Relaxed crystal structures

Cs2NaLuCl6 (Fm-3m), relaxed in PBE:
{"group": "Fm-3m", "cell": {"a": 10.824}, "sites": [["Cs", "8c", 0.25, 0.25, 0.25], ["Lu", "4a", 0, 0, 0], ["Na", "4b", 0.5, 0.5, 0.5], ["Cl", "24e", 0.2401, 0, 0]]}

Cs3MgCl5 (I4/mcm), relaxed in PBE:
{"group": "I4/mcm", "cell": {"a": 9.445, "c": 15.085}, "sites": [["Cs", "4a", 0, 0, 0.25], ["Cs", "8h", 0.6682, 0.1682, 0], ["Mg", "4b", 0, 0.5, 0.25], ["Cl", "4c", 0, 0, 0], ["Cl", "16l", 0.1395, 0.6395, 0.1559]]}

Cs2BaCl4 (I-42d), relaxed in PBE:
{"group": "I-42d", "cell": {"a": 9.871, "c": 10.331}, "sites": [["Ba", "4a", 0, 0, 0], ["Cs", "8d", 0.3923, 0.25, 0.125], ["Cl", "16e", 0.067, 0.3094, 0.9656]]}

Cs2KLuCl6 (Fm-3m), relaxed in PBE:
{"group": "Fm-3m", "cell": {"a": 11.251}, "sites": [["Cs", "8c", 0.25, 0.25, 0.25], ["Lu", "4a", 0, 0, 0], ["K", "4b", 0.5, 0.5, 0.5], ["Cl", "24e", 0.2306, 0, 0]]}

CsSrCl3 (Pnma), relaxed in PBE:
{"group": "Pnma", "cell": {"a": 8.098, "b": 11.344, "c": 7.96}, "sites": [["Cs", "4c", 0.0431, 0.25, 0.9892], ["Sr", "4b", 0, 0, 0.5], ["Cl", "4c", 0.4823, 0.25, 0.0695], ["Cl", "8d", 0.2873, 0.0369, 0.7116]]}

CsSrLuCl6 (R3), relaxed in PBE:
{"group": "R3", "cell": {"a": 7.747, "c": 18.893}, "sites": [["Lu", "3a", 0, 0, 0], ["Sr", "3a", 0, 0, 0.4999], ["Cs", "3a", 0, 0, 0.2496], ["Cl", "9b", 0.1907, 0.3147, 0.0792], ["Cl", "9b", 0.8104, 0.6851, 0.9206]]}

CsSrLuCl6 (P312), relaxed in PBE:
{"group": "P312", "cell": {"a": 7.329, "c": 7.53}, "sites": [["Cs", "1a", 0, 0, 0], ["Lu", "1d", "1/3", "2/3", 0.5], ["Sr", "1f", "2/3", "1/3", 0.5], ["Cl", "6l", 0.361, 0.3909, 0.2987]]}

CsBaLuCl6 (P312), relaxed in PBE:
{"group": "P312", "cell": {"a": 7.599, "c": 7.356}, "sites": [["Cs", "1a", 0, 0, 0], ["Lu", "1d", "1/3", "2/3", 0.5], ["Ba", "1f", "2/3", "1/3", 0.5], ["Cl", "6l", 0.3498, 0.3945, 0.2946]]}

CsSrLuCl6 (P-31c), relaxed in PBE:
{"group": "P-31c", "cell": {"a": 7.336, "c": 15.002}, "sites": [["Cs", "2b", 0, 0, 0], ["Lu", "2c", "1/3", "2/3", 0.25], ["Sr", "2d", "2/3", "1/3", 0.25], ["Cl", "12i", 0.361, 0.3912, 0.149]]}

CsBa2Cl5 (I4/mcm), relaxed in PBE:
{"group": "I4/mcm", "cell": {"a": 8.679, "c": 15.122}, "sites": [["Cs", "4a", 0, 0, 0.25], ["Ba", "8h", 0.1598, 0.6598, 0], ["Cl", "4c", 0, 0, 0], ["Cl", "16l", 0.1448, 0.6448, 0.3769]]}

Cs2NaLuCl6 (P-3m1), relaxed in PBE:
{"group": "P-3m1", "cell": {"a": 7.6, "c": 6.887}, "sites": [["Lu", "1a", 0, 0, 0], ["Na", "1b", 0, 0, 0.5], ["Cs", "2d", "1/3", "2/3", 0.7914], ["Cl", "6i", 0.1588, 0.8412, 0.2247]]}
